Relaxed structures from a DFT study of these cases:
- Mo(CO)6 adsorbed on a full inhibitor layer of butyltrihydroxysilane (bound by Si(nBu)(OH)3 + OH* → SiC4H11O3* + H2O; 3.6 per nm²) on amorphous Al2O3 with 7.2 OH per nm²
- the reaction Mo(CO)6 → Mo(CO)5* + CO at a full inhibitor layer of butyltrihydroxysilane (bound by Si(nBu)(OH)3 + OH* → SiC4H11O3* + H2O; 3.6 per nm²) on amorphous Al2O3 with 7.2 OH per nm²
- the reaction [C4H11O3Si]* + Mo(CO)6 → [C4H11O3Si]Mo(CO)5* + CO at a full inhibitor layer of butyltrihydroxysilane (bound by Si(nBu)(OH)3 + OH* → SiC4H11O3* + H2O; 3.6 per nm²) on amorphous Al2O3 with 7.2 OH per nm²
- Mo(CO)6 adsorbed on a full inhibitor layer of butyltrihydroxysilane (bound by Si(nBu)(OH)3 + OH* → SiC4H11O3* + H2O; 3.6 per nm²), less one molecule per cell, on amorphous Al2O3 with 7.2 OH per nm²
- the reaction [C4H11O3Si]* + Mo(CO)6 → [C4H11O3Si]Mo(CO)5* + CO at a full inhibitor layer of butyltrihydroxysilane (bound by Si(nBu)(OH)3 + OH* → SiC4H11O3* + H2O; 3.6 per nm²), less one molecule per cell, on amorphous Al2O3 with 7.2 OH per nm²
- the reaction Mo(CO)6 → Mo(CO)5* + CO at a full inhibitor layer of butyltrihydroxysilane (bound by Si(nBu)(OH)3 + OH* → SiC4H11O3* + H2O; 3.6 per nm²), less one molecule per cell, on amorphous Al2O3 with 7.2 OH per nm²

They can include metastable forms and reference structures, such as a clean host or a free molecule. Learned potentials proposed many of the starting structures, and made any amorphous part.

A slab (Al36C16H54O69Si4), relaxed in r2SCAN+rVV10 with the first 52 atoms held:
179
Lattice="10.3634 0 0 -0.0736 10.699 0 0 0 32.5" pbc="T T F"
H 0.559 4.656 6
H 9.607 0.713 6.199
H 5.632 10.403 6.731
O 0.467 5.129 6.829
O 9.748 10.666 6.761
H 9.216 6.821 7.071
O 5.081 10.394 7.52
H 5.85 3.325 7.611
H 1.074 0.032 7.696
O 8.667 6.339 7.703
O 9.895 2.857 7.856
O 7.309 9.059 7.923
O 7.394 1.112 8.008
O 5.21 2.731 8.013
O 2.407 3.369 8.13
Al 9.449 4.684 8.081
Al 1.776 5.05 8.104
O 2.843 6.349 8.106
Al 8.641 10.293 8.097
O 1.708 0.529 8.281
Al 1.059 2.227 8.485
Al 5.694 1.061 8.626
O 7.882 4.029 8.639
O 9.609 8.793 8.656
Al 8.473 2.212 8.85
Al 5.698 9.097 8.78
Al 8.071 7.672 8.858
O 3.776 9.044 9.201
Al 3.864 3.176 9.336
O 0.419 4.942 9.326
O 9.387 0.712 9.424
Al 3.141 7.388 9.432
O 4.031 1.361 9.509
O 6.329 7.542 9.528
Al 2.936 10.63 9.5
O 5.972 10.427 9.972
Al 6.879 4.149 10.114
O 0.801 2.328 10.245
O 5.134 4.168 10.174
Al 10.305 8.272 10.16
O 1.593 7.613 10.329
O 9.011 7.104 10.36
O 7.605 2.534 10.503
O 2.728 4.054 10.619
Al 0.226 0.58 10.739
O 4.096 6.629 10.674
Al 0.954 4.024 10.781
O 1.936 10.629 10.955
O 7.274 5.504 11.122
Al 5.875 6.843 11.183
O 9.971 9.604 11.252
Al 4.009 4.947 11.604
Al 5.91 10.117 11.646
Al 8.881 5.951 11.731
O 10.051 4.562 11.963
Al 8.027 1.814 12.078
Al 1.977 7.269 12.079
O 9.754 1.337 12.198
O 6.378 8.426 12.197
O 4.396 10.516 12.487
O 6.924 0.544 12.561
O 2.473 5.65 12.561
O 5.244 5.956 12.619
O 4.496 3.556 12.739
O 0.256 7.42 12.674
Al 2.554 10.393 12.707
Al 10.079 9.124 12.901
O 2.728 8.52 13.067
O 7.632 3.127 13.162
O 2.288 1.447 13.297
O 0.871 10.22 13.536
O 8.593 5.935 13.569
Al 0.391 1.195 13.697
Al 6.002 3.318 13.722
Al 3.477 2.592 13.815
Al 9.651 4.376 13.814
Al 7.061 8.469 13.878
O 8.806 8.612 13.977
Al 5.268 0.217 14.059
O 0.296 2.905 14.324
Al 2.269 5.38 14.298
Al 5.128 6.111 14.315
O 5.053 1.913 14.47
O 0.555 5.509 14.544
Al 9.947 7.043 14.483
H 1.197 3.237 14.646
O 6.533 9.952 14.748
O 9.323 0.908 14.848
O 2.683 3.779 14.817
O 3.696 10.087 14.847
O 5.994 4.658 14.912
O 3.503 6.58 14.864
O 6.473 7.122 14.861
Al 2.819 8.344 14.941
O 0.985 8.059 15.202
O 8.667 4.084 15.337
Al 7.602 5.565 15.291
Al 7.948 10.685 15.602
H 3.523 10.416 15.743
Al 9.095 2.443 15.815
O 8.962 6.76 15.998
H 0.788 8.391 16.087
O 7.457 1.615 16.293
H 2.286 3.897 16.535
H 5.923 7.819 16.461
H 5.58 3.692 16.612
O 3.055 8.509 16.696
O 8.395 9.68 16.903
O 2.187 1.311 16.951
H 3.13 1.344 17.176
O 10.101 2.304 17.198
O 7.378 5.533 17.212
O 5.689 8.23 17.309
H 7.674 9.166 17.28
O 5.131 0.838 17.362
O 1.856 3.903 17.416
O 5.888 3.39 17.485
Si 6.419 1.829 17.569
H 6.948 4.746 17.616
H 0.364 4.923 17.607
Si 8.845 6.324 17.58
Si 1.232 2.405 17.758
Si 4.132 8.192 17.835
H 4.968 0.097 17.994
H 3.618 5.825 17.969
O 10.044 5.403 18.114
C 3.715 6.62 18.721
H 7.525 7.964 18.787
C 8.518 7.53 18.934
H 9.232 8.357 18.883
O 4.24 9.472 18.903
H 8.134 0.894 18.97
H 2.703 6.715 19.14
C 7.316 1.598 19.167
H 3.427 9.736 19.344
H 7.808 2.552 19.406
H 5.695 6.061 19.37
H 1.69 0.05 19.575
C 1.264 2.162 19.605
H 3.119 1.068 19.747
H 4.191 4.092 19.702
C 4.695 6.175 19.807
H 0.228 2.061 19.948
C 2.076 0.952 20.073
H 1.655 3.073 20.073
H 6.104 0.108 20.155
C 8.567 6.877 20.323
C 6.486 1.114 20.36
H 7.909 5.998 20.36
H 5.605 1.752 20.501
C 4.287 4.865 20.474
H 9.576 6.504 20.526
H 4.791 6.956 20.573
H 3.289 4.986 20.912
H 6.261 4.236 21.118
H 7.129 8.213 21.19
C 8.139 7.85 21.416
H 8.792 8.731 21.381
H 8.201 0.496 21.49
C 5.271 4.418 21.546
H 2.276 9.281 21.547
C 2.057 0.732 21.581
C 7.293 1.088 21.654
H 3.777 10.208 21.666
H 1.017 0.676 21.921
H 7.63 2.105 21.886
H 4.949 3.497 22.037
C 2.734 10.17 21.993
H 2.494 1.608 22.075
H 5.382 5.184 22.319
H 6.144 10.181 22.634
C 6.51 0.518 22.827
C 8.173 7.232 22.806
H 7.514 6.363 22.862
H 5.596 1.09 23.004
H 9.181 6.898 23.061
H 2.734 10.029 23.075
H 7.854 7.943 23.571
H 7.095 0.532 23.748

A slab (Al36C22H54MoO75Si4), relaxed in r2SCAN+rVV10 with the first 52 atoms held:
192
Lattice="10.3634 0 0 -0.0736 10.699 0 0 0 37.5" pbc="T T F"
H 0.559 4.656 6
H 9.607 0.713 6.199
H 5.632 10.403 6.731
O 0.467 5.129 6.829
O 9.748 10.666 6.761
H 9.216 6.821 7.071
O 5.081 10.394 7.52
H 5.85 3.325 7.611
H 1.074 0.032 7.696
O 8.667 6.339 7.703
O 9.895 2.857 7.856
O 7.309 9.059 7.923
O 7.394 1.112 8.008
O 5.21 2.731 8.013
O 2.407 3.369 8.13
Al 9.449 4.684 8.081
Al 1.776 5.05 8.104
O 2.843 6.349 8.106
Al 8.641 10.293 8.097
O 1.708 0.529 8.281
Al 1.059 2.227 8.485
Al 5.694 1.061 8.626
O 7.882 4.029 8.639
O 9.609 8.793 8.656
Al 8.473 2.212 8.85
Al 5.698 9.097 8.78
Al 8.071 7.672 8.858
O 3.776 9.044 9.201
Al 3.864 3.176 9.336
O 0.419 4.942 9.326
O 9.387 0.712 9.424
Al 3.141 7.388 9.432
O 4.031 1.361 9.509
O 6.329 7.542 9.528
Al 2.936 10.63 9.5
O 5.972 10.427 9.972
Al 6.879 4.149 10.114
O 0.801 2.328 10.245
O 5.134 4.168 10.174
Al 10.305 8.272 10.16
O 1.593 7.613 10.329
O 9.011 7.104 10.36
O 7.605 2.534 10.503
O 2.728 4.054 10.619
Al 0.226 0.58 10.739
O 4.096 6.629 10.674
Al 0.954 4.024 10.782
O 1.936 10.629 10.955
O 7.274 5.504 11.122
Al 5.875 6.843 11.183
O 9.971 9.604 11.252
Al 4.009 4.947 11.604
Al 5.903 10.114 11.644
Al 8.884 5.95 11.734
O 10.053 4.56 11.961
Al 8.038 1.803 12.073
Al 1.983 7.27 12.093
O 9.755 1.307 12.24
O 6.401 8.445 12.216
O 4.404 10.516 12.501
O 6.914 0.543 12.571
O 2.469 5.645 12.563
O 5.24 5.949 12.592
O 4.498 3.524 12.675
O 0.265 7.413 12.69
Al 2.557 10.373 12.708
Al 10.085 9.108 12.898
O 7.66 3.138 13.124
O 2.736 8.519 13.093
O 2.311 1.401 13.34
O 0.865 10.2 13.549
Al 6.014 3.315 13.626
O 8.595 5.93 13.572
Al 0.393 1.173 13.758
Al 3.509 2.568 13.779
Al 9.662 4.351 13.809
Al 7.101 8.517 13.902
O 8.849 8.598 14.019
Al 5.353 0.22 14.056
O 0.329 2.903 14.317
Al 2.262 5.369 14.304
Al 5.123 6.132 14.278
O 5.105 1.923 14.418
Al 9.956 7.047 14.541
H 1.243 3.227 14.618
O 0.543 5.501 14.558
O 2.708 3.755 14.772
O 5.99 4.657 14.787
O 3.512 6.549 14.845
O 6.458 7.151 14.808
O 6.661 10.019 14.815
O 3.873 9.983 14.891
O 9.4 0.94 15.049
Al 2.898 8.311 14.993
Al 7.586 5.551 15.179
O 8.679 4.077 15.322
O 1.056 8.007 15.274
Al 8.043 0.081 15.793
H 3.847 10.295 15.809
Al 9.236 2.536 15.988
O 8.872 6.802 16.043
H 5.456 3.753 16.249
H 0.923 8.143 16.224
O 1.674 0.234 16.313
H 6.026 7.866 16.43
O 7.559 1.711 16.505
H 2.369 4.117 16.47
O 3.244 8.363 16.751
O 5.093 0.866 17.024
O 7.14 5.492 16.99
C 0.862 10.607 17.129
O 5.617 3.484 17.175
O 8.331 9.763 17.183
O 0.034 2.557 17.267
O 1.911 4.424 17.274
H 6.603 4.727 17.335
H 0.113 5.12 17.313
O 5.89 8.328 17.276
H 7.565 9.209 17.428
Si 6.206 1.975 17.455
H 3.109 1.837 17.605
Si 8.545 6.219 17.563
H 4.872 0.201 17.751
O 9.717 5.185 17.918
Si 4.355 8.313 17.905
Si 1.298 3.143 18.131
O 2.49 2.022 18.319
C 0.542 8.069 18.536
O 1.117 7.085 18.693
O 4.432 9.778 18.704
Mo 10.113 9.907 18.703
H 4.779 6.124 18.919
H 6.853 6.679 19.129
C 6.65 1.934 19.228
H 3.133 6.598 19.165
C 7.919 6.915 19.171
C 4.151 6.983 19.191
H 7.508 2.607 19.347
H 7.955 7.998 19.273
H 3.763 9.991 19.368
H 7.034 0.932 19.453
C 9.611 0.938 19.638
C 0.923 3.764 19.841
H 1.161 4.832 19.809
C 1.326 10.15 19.778
H 5.19 3.311 20.05
H 10.209 3.735 19.993
H 4.721 1.635 20.188
H 8.716 5.153 20.157
C 5.583 2.308 20.26
C 8.542 6.207 20.387
O 2.273 10.262 20.446
O 9.376 1.677 20.479
C 9.313 9.314 20.486
H 9.535 6.614 20.601
C 4.512 7.467 20.605
H 5.578 7.697 20.646
H 4.003 8.411 20.822
H 1.707 2.039 20.934
C 1.632 3.125 21.042
H 2.667 3.482 21.088
H 2.017 6.342 21.234
H 4.38 5.465 21.397
H 6.729 5.735 21.418
C 7.657 6.277 21.628
O 9.043 9.126 21.584
C 6.164 2.262 21.67
H 7.007 2.96 21.728
C 4.135 6.485 21.713
H 6.589 1.266 21.842
H 7.368 7.312 21.828
C 2.662 6.575 22.085
H 10.276 3.002 22.31
C 0.91 3.449 22.348
H 0.748 4.529 22.406
H 2.414 7.585 22.423
H 4.749 3.592 22.629
H 4.742 6.689 22.601
H 4.302 1.891 22.709
H 8.611 4.648 22.696
C 5.147 2.582 22.751
C 8.325 5.688 22.861
H 2.41 5.882 22.889
H 9.231 6.242 23.117
H 1.819 1.89 23.55
C 1.632 2.966 23.597
H 5.586 2.517 23.748
H 2.598 3.461 23.715
H 7.657 5.72 23.724
H 1.045 3.163 24.496
O 2.067 2.309 29.265
C 2.722 1.709 29.957

A slab (Al36C21H54MoO74Si4), relaxed in r2SCAN+rVV10 with the first 52 atoms held:
190
Lattice="10.3634 0 0 -0.0736 10.699 0 0 0 37.5" pbc="T T F"
H 0.559 4.656 6
H 9.607 0.713 6.199
H 5.632 10.403 6.731
O 0.467 5.129 6.829
O 9.748 10.666 6.761
H 9.216 6.821 7.071
O 5.081 10.394 7.52
H 5.85 3.325 7.611
H 1.074 0.032 7.696
O 8.667 6.339 7.703
O 9.895 2.857 7.856
O 7.309 9.059 7.923
O 7.394 1.112 8.008
O 5.21 2.731 8.013
O 2.407 3.369 8.13
Al 9.449 4.684 8.081
Al 1.776 5.05 8.104
O 2.843 6.349 8.106
Al 8.641 10.293 8.097
O 1.708 0.529 8.281
Al 1.059 2.227 8.485
Al 5.694 1.061 8.626
O 7.882 4.029 8.639
O 9.609 8.793 8.656
Al 8.473 2.212 8.85
Al 5.698 9.097 8.78
Al 8.071 7.672 8.858
O 3.776 9.044 9.201
Al 3.864 3.176 9.336
O 0.419 4.942 9.326
O 9.387 0.712 9.424
Al 3.141 7.388 9.432
O 4.031 1.361 9.509
O 6.329 7.542 9.528
Al 2.936 10.63 9.5
O 5.972 10.427 9.972
Al 6.879 4.149 10.114
O 0.801 2.328 10.245
O 5.134 4.168 10.174
Al 10.305 8.272 10.16
O 1.593 7.613 10.329
O 9.011 7.104 10.36
O 7.605 2.534 10.503
O 2.728 4.054 10.619
Al 0.226 0.58 10.739
O 4.096 6.629 10.674
Al 0.954 4.024 10.782
O 1.936 10.629 10.955
O 7.274 5.504 11.122
Al 5.875 6.843 11.183
O 9.971 9.604 11.252
Al 4.009 4.947 11.604
Al 5.903 10.114 11.644
Al 8.884 5.949 11.733
O 10.053 4.56 11.961
Al 8.038 1.803 12.073
Al 1.984 7.271 12.093
O 9.754 1.307 12.24
O 6.401 8.445 12.215
O 4.404 10.516 12.501
O 6.914 0.543 12.571
O 2.469 5.645 12.563
O 5.24 5.949 12.592
O 4.497 3.526 12.677
O 0.266 7.414 12.69
Al 2.557 10.374 12.709
Al 10.086 9.109 12.898
O 7.659 3.138 13.125
O 2.736 8.52 13.093
O 2.311 1.402 13.34
O 0.865 10.201 13.55
Al 6.014 3.316 13.627
O 8.595 5.93 13.57
Al 0.393 1.174 13.758
Al 3.508 2.569 13.781
Al 9.662 4.352 13.809
Al 7.102 8.518 13.901
O 8.849 8.599 14.017
Al 5.354 0.221 14.055
O 0.329 2.904 14.317
Al 2.262 5.369 14.305
Al 5.123 6.132 14.277
O 5.105 1.923 14.419
Al 9.956 7.049 14.538
H 1.243 3.228 14.619
O 0.543 5.503 14.559
O 2.707 3.756 14.775
O 5.99 4.659 14.789
O 3.512 6.549 14.845
O 6.457 7.151 14.806
O 6.662 10.019 14.816
O 3.874 9.983 14.89
O 9.399 0.941 15.049
Al 2.898 8.312 14.993
Al 7.586 5.552 15.18
O 8.678 4.078 15.322
O 1.056 8.009 15.274
Al 8.045 0.078 15.794
H 3.848 10.297 15.808
Al 9.232 2.537 15.988
O 8.869 6.806 16.035
H 0.919 8.151 16.223
O 1.68 0.248 16.306
H 5.463 3.756 16.251
H 6.03 7.87 16.419
O 7.557 1.707 16.508
H 2.366 4.122 16.478
O 3.244 8.363 16.752
O 5.086 0.866 17.026
O 7.148 5.491 16.994
C 0.869 10.614 17.121
O 5.62 3.484 17.176
O 8.341 9.759 17.181
O 0.025 2.564 17.27
O 1.904 4.43 17.28
H 6.612 4.728 17.342
H 0.129 5.141 17.314
O 5.893 8.332 17.265
H 7.574 9.206 17.429
Si 6.202 1.973 17.456
H 3.101 1.847 17.612
Si 8.551 6.231 17.56
H 4.871 0.199 17.751
O 9.734 5.214 17.92
Si 4.361 8.308 17.901
Si 1.287 3.148 18.136
O 2.48 2.03 18.324
C 0.572 8.073 18.552
O 1.147 7.095 18.739
O 4.44 9.769 18.706
Mo 10.131 9.908 18.699
H 4.838 6.134 18.921
H 3.17 6.544 19.132
H 6.852 6.73 19.114
C 6.638 1.929 19.232
C 7.923 6.938 19.162
C 4.171 6.967 19.179
H 7.988 8.018 19.273
H 7.492 2.604 19.36
H 3.773 9.982 19.372
H 7.022 0.927 19.457
C 9.606 0.931 19.634
C 0.901 3.764 19.846
H 1.134 4.833 19.817
C 1.341 10.168 19.773
H 5.166 3.299 20.045
H 10.187 3.731 19.991
H 8.668 5.147 20.141
H 4.699 1.621 20.17
C 5.559 2.296 20.254
C 8.525 6.207 20.375
O 2.286 10.288 20.442
O 9.358 1.665 20.476
C 9.362 9.302 20.491
H 9.531 6.582 20.588
C 4.489 7.466 20.599
H 5.544 7.743 20.655
H 3.936 8.386 20.808
H 1.69 2.04 20.937
C 1.606 3.125 21.049
H 2.639 3.489 21.102
H 2.031 6.267 21.221
H 4.418 5.458 21.389
H 6.704 5.776 21.405
C 7.643 6.298 21.615
O 9.123 9.1 21.593
C 6.124 2.242 21.67
H 6.966 2.942 21.742
C 4.141 6.471 21.705
H 6.549 1.246 21.841
H 7.377 7.339 21.814
C 2.665 6.512 22.075
H 10.242 2.989 22.304
C 0.875 3.438 22.352
H 0.71 4.517 22.418
H 2.386 7.512 22.42
H 4.697 3.565 22.623
H 4.74 6.691 22.595
H 4.25 1.863 22.685
C 5.094 2.554 22.742
H 8.565 4.649 22.681
C 8.296 5.694 22.848
H 2.434 5.806 22.874
H 9.212 6.231 23.109
H 1.779 1.87 23.547
C 1.59 2.946 23.601
H 5.522 2.482 23.744
H 2.554 3.44 23.731
H 7.627 5.734 23.71
H 0.996 3.133 24.498

A slab (Al36C22H54MoO75Si4), relaxed in r2SCAN+rVV10 with the first 52 atoms held:
192
Lattice="10.3634 0 0 -0.0736 10.699 0 0 0 37.5" pbc="T T F"
H 0.559 4.656 6
H 9.607 0.713 6.199
H 5.632 10.403 6.731
O 0.467 5.129 6.829
O 9.748 10.666 6.761
H 9.216 6.821 7.071
O 5.081 10.394 7.52
H 5.85 3.325 7.611
H 1.074 0.032 7.696
O 8.667 6.339 7.703
O 9.895 2.857 7.856
O 7.309 9.059 7.923
O 7.394 1.112 8.008
O 5.21 2.731 8.013
O 2.407 3.369 8.13
Al 9.449 4.684 8.081
Al 1.776 5.05 8.104
O 2.843 6.349 8.106
Al 8.641 10.293 8.097
O 1.708 0.529 8.281
Al 1.059 2.227 8.485
Al 5.694 1.061 8.626
O 7.882 4.029 8.639
O 9.609 8.793 8.656
Al 8.473 2.212 8.85
Al 5.698 9.097 8.78
Al 8.071 7.672 8.858
O 3.776 9.044 9.201
Al 3.864 3.176 9.336
O 0.419 4.942 9.326
O 9.387 0.712 9.424
Al 3.141 7.388 9.432
O 4.031 1.361 9.509
O 6.329 7.542 9.528
Al 2.936 10.63 9.5
O 5.972 10.427 9.972
Al 6.879 4.149 10.114
O 0.801 2.328 10.245
O 5.134 4.168 10.174
Al 10.305 8.272 10.16
O 1.593 7.613 10.329
O 9.011 7.104 10.36
O 7.605 2.534 10.503
O 2.728 4.054 10.619
Al 0.226 0.58 10.739
O 4.096 6.629 10.674
Al 0.954 4.024 10.782
O 1.936 10.629 10.955
O 7.274 5.504 11.122
Al 5.875 6.843 11.183
O 9.971 9.604 11.252
Al 4.009 4.947 11.604
Al 5.904 10.117 11.647
Al 8.88 5.946 11.729
O 10.056 4.562 11.962
Al 8.027 1.809 12.075
Al 1.987 7.272 12.086
O 9.751 1.323 12.214
O 6.379 8.431 12.203
O 4.395 10.516 12.502
O 6.921 0.542 12.558
O 2.473 5.648 12.562
O 5.245 5.95 12.608
O 4.496 3.547 12.719
O 0.272 7.427 12.686
Al 2.551 10.388 12.708
Al 10.08 9.125 12.899
O 7.636 3.129 13.145
O 2.737 8.524 13.082
O 2.295 1.428 13.32
O 0.868 10.216 13.546
O 8.601 5.935 13.562
Al 0.378 1.187 13.724
Al 6.005 3.318 13.691
Al 3.491 2.581 13.801
Al 9.667 4.371 13.813
Al 7.074 8.489 13.885
O 8.82 8.612 13.982
Al 5.291 0.217 14.068
O 0.309 2.903 14.322
Al 2.273 5.37 14.302
Al 5.129 6.119 14.3
O 5.072 1.919 14.454
Al 9.966 7.056 14.491
H 1.217 3.228 14.633
O 0.558 5.511 14.553
O 2.689 3.761 14.802
O 6.469 7.132 14.842
O 6.571 9.975 14.765
O 9.349 0.912 14.936
O 5.998 4.661 14.875
O 3.509 6.562 14.852
O 3.748 10.065 14.892
Al 2.85 8.33 14.964
Al 7.607 5.567 15.243
O 1.016 8.052 15.239
O 8.671 4.084 15.317
Al 7.955 10.693 15.69
H 3.672 10.37 15.811
Al 9.105 2.468 15.878
O 8.928 6.796 15.977
H 0.841 8.329 16.15
O 7.469 1.634 16.36
H 5.572 3.762 16.444
H 5.952 7.868 16.438
H 2.302 3.875 16.509
O 3.148 8.418 16.713
O 8.314 9.663 17.005
O 7.379 5.488 17.146
O 5.067 0.883 17.257
O 10.076 2.445 17.284
O 5.793 3.459 17.345
O 5.763 8.296 17.29
H 7.534 9.191 17.327
O 1.874 4.029 17.376
Si 6.316 1.905 17.52
H 6.888 4.724 17.533
H 0.427 5.123 17.485
Si 8.795 6.338 17.543
O 2.077 1.376 17.672
H 3.036 1.48 17.711
H 4.888 0.187 17.941
Si 4.222 8.249 17.875
Si 1.13 2.683 18.004
O 10.115 5.569 18.035
O 0.814 9.112 18.298
H 4.533 5.923 18.486
O 4.298 9.614 18.83
H 7.254 7.643 18.906
H 2.939 6.425 18.967
C 3.985 6.752 18.955
C 8.288 7.317 19.026
H 8.884 8.223 19.141
C 6.961 1.823 19.243
H 7.744 2.587 19.342
H 7.461 0.865 19.421
C 0.622 9.007 19.417
H 3.813 9.696 19.654
C 0.864 3.07 19.808
H 5.179 2.864 19.941
H 1.022 4.15 19.902
H 10.161 2.919 20.013
H 7.712 5.589 20.206
H 5.218 1.157 20.331
C 5.843 2.055 20.273
H 9.42 5.943 20.277
C 8.435 6.415 20.26
C 4.495 6.978 20.383
H 5.44 7.536 20.365
H 2.752 2.453 20.698
H 1.486 1.266 20.803
C 1.676 2.341 20.879
H 5.587 5.189 20.871
H 3.796 7.636 20.911
H 3.857 5.028 21.039
C 4.689 5.715 21.217
C 1.225 7.008 21.444
O 9.279 0.948 21.524
O 1.665 5.952 21.465
Mo 0.398 8.859 21.462
C 9.77 10.656 21.488
H 6.88 3.354 21.637
C 8.196 7.141 21.569
H 7.187 7.563 21.573
H 8.808 8.082 21.62
C 2.139 9.668 21.594
O 3.207 10.122 21.637
C 6.354 2.391 21.668
H 7.104 1.656 21.964
C 6.294 9.839 22.246
C 1.335 2.833 22.29
H 0.261 3.05 22.331
H 4.449 3.121 22.408
H 1.835 3.79 22.457
C 5.236 2.421 22.696
C 4.794 6.035 22.703
H 4.775 1.436 22.779
H 7.714 5.449 22.796
H 9.427 5.865 22.82
C 8.419 6.284 22.801
H 5.578 6.771 22.897
H 3.857 6.462 23.069
H 1.122 0.946 23.348
H 5.014 5.152 23.303
O 6.044 9.681 23.334
H 2.747 1.609 23.407
C 1.691 1.875 23.42
C 0.325 8.779 23.505
H 5.596 2.705 23.688
H 8.262 6.845 23.723
H 1.471 2.318 24.393
O 0.355 8.762 24.648

A slab (Al36C22H54MoO75Si4), relaxed in r2SCAN+rVV10 with the first 52 atoms held:
192
Lattice="10.3634 0 0 -0.0736 10.699 0 0 0 37.5" pbc="T T F"
H 0.559 4.656 6
H 9.607 0.713 6.199
H 5.632 10.403 6.731
O 0.467 5.129 6.829
O 9.748 10.666 6.761
H 9.216 6.821 7.071
O 5.081 10.394 7.52
H 5.85 3.325 7.611
H 1.074 0.032 7.696
O 8.667 6.339 7.703
O 9.895 2.857 7.856
O 7.309 9.059 7.923
O 7.394 1.112 8.008
O 5.21 2.731 8.013
O 2.407 3.369 8.13
Al 9.449 4.684 8.081
Al 1.776 5.05 8.104
O 2.843 6.349 8.106
Al 8.641 10.293 8.097
O 1.708 0.529 8.281
Al 1.059 2.227 8.485
Al 5.694 1.061 8.626
O 7.882 4.029 8.639
O 9.609 8.793 8.656
Al 8.473 2.212 8.85
Al 5.698 9.097 8.78
Al 8.071 7.672 8.858
O 3.776 9.044 9.201
Al 3.864 3.176 9.336
O 0.419 4.942 9.326
O 9.387 0.712 9.424
Al 3.141 7.388 9.432
O 4.031 1.361 9.509
O 6.329 7.542 9.528
Al 2.936 10.63 9.5
O 5.972 10.427 9.972
Al 6.879 4.149 10.114
O 0.801 2.328 10.245
O 5.134 4.168 10.174
Al 10.305 8.272 10.16
O 1.593 7.613 10.329
O 9.011 7.104 10.36
O 7.605 2.534 10.503
O 2.728 4.054 10.619
Al 0.226 0.58 10.739
O 4.096 6.629 10.674
Al 0.954 4.024 10.782
O 1.936 10.629 10.955
O 7.274 5.504 11.122
Al 5.875 6.843 11.183
O 9.971 9.604 11.252
Al 4.009 4.947 11.604
Al 8.893 5.962 11.739
Al 5.944 10.136 11.674
O 10.052 4.557 11.982
Al 8.085 1.81 12.054
Al 1.941 7.236 12.082
O 9.816 1.39 12.173
O 6.352 8.402 12.184
O 7.134 0.445 12.483
O 2.458 5.626 12.577
O 5.226 5.951 12.621
O 0.193 7.373 12.64
O 4.422 10.49 12.573
O 4.508 3.531 12.699
Al 2.543 10.351 12.701
Al 10.05 9.096 12.897
O 2.691 8.482 13.085
O 7.659 3.095 13.181
O 2.286 1.424 13.26
O 0.854 10.202 13.516
O 8.566 5.897 13.602
Al 0.424 1.197 13.657
Al 6.004 3.27 13.681
Al 3.466 2.585 13.751
Al 9.65 4.358 13.833
Al 7.007 8.441 13.858
O 8.757 8.583 13.968
Al 5.07 0.143 14.243
Al 2.25 5.338 14.319
Al 5.089 6.102 14.315
O 5.021 1.887 14.438
O 0.3 2.892 14.374
Al 9.88 7.02 14.512
O 0.539 5.519 14.569
H 1.225 3.223 14.688
O 6.444 9.931 14.703
O 9.342 0.893 14.759
O 2.66 3.727 14.791
O 5.97 4.621 14.86
O 3.458 6.562 14.886
O 6.434 7.106 14.863
O 3.472 10.082 14.92
Al 2.697 8.295 14.982
O 0.847 8.105 15.162
Al 7.555 5.524 15.255
Al 7.982 0.009 15.425
O 8.686 4.07 15.408
H 3.127 10.625 15.662
Al 9.164 2.399 15.768
H 0.539 8.816 15.752
O 8.911 6.683 16.061
O 7.511 1.633 16.195
H 5.44 3.562 16.348
O 2.33 1.419 16.519
H 2.65 2.332 16.471
H 5.766 8.052 16.631
O 8.287 9.667 16.712
O 2.828 8.384 16.761
O 5.301 0.524 16.969
O 7.121 5.598 17.148
H 9.169 9.779 17.084
O 0.652 10.229 17.096
H 5.528 10.295 17.14
O 10.178 2.114 17.174
O 5.608 3.207 17.238
H 1.391 9.63 17.332
Si 6.338 1.742 17.354
O 5.434 8.576 17.374
Si 1.041 1.114 17.529
H 6.653 4.86 17.579
Si 8.547 6.381 17.624
H 9.642 4.411 17.827
Si 3.887 8.412 17.97
O 2.293 4.075 18.116
H 4.689 5.404 18.177
H 7.658 8.434 18.286
O 9.46 5.206 18.353
H 3.896 10.589 18.375
H 9.322 8.35 18.728
C 8.382 7.785 18.783
O 3.668 9.778 18.849
C 1.602 4.342 18.992
C 6.934 1.654 19.087
C 4.788 5.932 19.131
H 5.777 6.399 19.13
H 2.74 6.605 19.104
H 7.711 0.893 19.2
C 3.739 7.035 19.199
C 1.493 1.109 19.328
H 7.419 2.614 19.307
H 2.575 1.011 19.443
H 4.91 2.023 19.792
H 1.25 2.08 19.76
H 1.029 9.729 19.794
H 10.081 0.077 20.024
H 5.452 0.374 20
C 5.78 1.415 20.076
H 5.518 4.156 20.068
C 0.804 0.017 20.159
H 3.792 4.346 20.212
H 3.767 7.519 20.18
H 6.263 8.887 20.204
C 4.735 4.898 20.258
C 7.987 7.603 20.256
H 7.402 6.692 20.418
Mo 0.239 4.832 20.451
H 7.772 9.713 20.542
C 9.725 3.016 20.682
C 1.017 6.67 20.833
C 7.199 8.806 20.77
H 8.887 7.495 20.864
O 9.212 2.068 21.073
O 1.464 7.637 21.259
C 6.121 1.716 21.529
C 1.14 0.122 21.649
H 6.486 2.747 21.617
C 4.911 5.458 21.661
H 6.952 1.08 21.847
H 5.882 5.943 21.775
H 2.056 10.384 21.816
H 1.229 1.178 21.928
C 1.417 4.267 21.894
C 9.206 5.265 21.871
H 4.139 6.19 21.91
H 4.093 2.167 22.156
C 6.913 8.742 22.263
H 10.254 9.108 22.284
H 4.556 0.483 22.381
C 4.921 1.512 22.441
H 4.852 4.663 22.405
H 6.294 7.881 22.516
C 0.033 10.157 22.547
H 9.428 10.653 22.454
H 6.389 9.636 22.604
O 2.126 3.92 22.734
O 8.473 5.428 22.736
H 7.84 8.663 22.836
H 5.167 1.722 23.483
H 0.331 10.195 23.597
O 9.688 2.667 24.134
C 8.649 2.242 24.219
